Relaxed structures: R-3m RbDyO2(0001) on P63/mmc MoSe2(0001)

2 cells of RbDyO2(0001) on 2 of MoSe2(0001), with [11-20] along [11-20]; the film is strained by −4.5% and −4.5% in the plane and +2.2% along its normal. The learned potential PET-MAD placed the film on the substrate, for up to three pairs of terminations. DFT then relaxed up to 6 Å on each side of the interface, with the rest of the substrate held and the rest of the film rigid, and the same atoms of each slab alone.

The interface (6 Dy, 8 Mo, 12 O, 6 Rb and 16 Se atoms), relaxed in r2SCAN+rVV10:
48
Lattice="3.31 0 0 0 5.733 0 0 0 60.48" pbc="T T F"
Se 1.66 0.955 7.386
Se 0.005 3.822 7.386
Mo 0.003 1.91 9.04
Mo 1.658 4.777 9.04
Se 1.657 0.954 10.689
Se 0.002 3.821 10.689
Se 0 1.911 13.974
Se 1.655 4.777 13.974
Mo 1.655 0.956 15.633
Mo 0 3.822 15.633
Se 0 1.911 17.293
Se 1.655 4.777 17.293
Se 1.655 0.956 20.537
Se 0 3.822 20.537
Mo 0 1.911 22.197
Mo 1.655 4.777 22.197
Se 1.655 0.956 23.856
Se 0 3.822 23.856
Se 3.302 1.931 27.127
Se 1.647 4.799 27.133
Mo 1.647 0.986 28.791
Mo 3.301 3.834 28.791
Se 1.646 4.802 30.438
Se 3.302 1.93 30.453
Rb 3.294 4.073 33.694
O 1.638 3.056 35.573
O 3.293 0.063 35.672
Dy 3.293 2.022 36.702
Dy 1.638 4.903 36.865
O 1.638 1.116 37.978
O 3.293 3.905 38.036
Rb 3.292 0.121 40.097
Rb 1.637 2.987 40.097
O 3.291 2.033 42.208
O 1.636 4.899 42.208
Dy 1.637 1.077 43.407
Dy 3.292 3.943 43.407
O 3.292 0.122 44.606
O 1.637 2.988 44.606
Rb 3.292 2.032 46.715
Rb 1.637 4.898 46.715
O 1.634 1.041 48.825
O 3.289 3.974 48.777
Dy 1.636 2.979 49.953
Dy 3.291 0.129 50.097
O 3.291 2.082 51.148
O 1.635 4.837 51.238
Rb 3.291 3.82 53.104

The strained slab of R-3m RbDyO2(0001) alone (6 Dy, 12 O and 6 Rb atoms), relaxed in r2SCAN+rVV10:
24
Lattice="3.31 0 0 0 5.733 0 0 0 33.6" pbc="T T F"
Rb 3.286 4.091 7.159
O 1.63 3.069 8.935
O 3.284 0.077 9.044
Dy 3.284 2.031 10.1
Dy 1.629 4.917 10.267
O 1.63 1.13 11.354
O 3.284 3.916 11.41
Rb 3.287 0.132 13.493
Rb 1.631 2.999 13.493
O 3.285 2.044 15.603
O 1.631 4.91 15.603
Dy 1.631 1.088 16.802
Dy 3.286 3.955 16.802
O 3.286 0.133 18.002
O 1.631 3 18.002
Rb 3.287 2.043 20.111
Rb 1.631 4.91 20.111
O 1.628 1.053 22.221
O 3.283 3.985 22.173
Dy 1.63 2.99 23.349
Dy 3.285 0.141 23.492
O 3.285 2.094 24.544
O 1.63 4.848 24.634
Rb 3.285 3.831 26.5
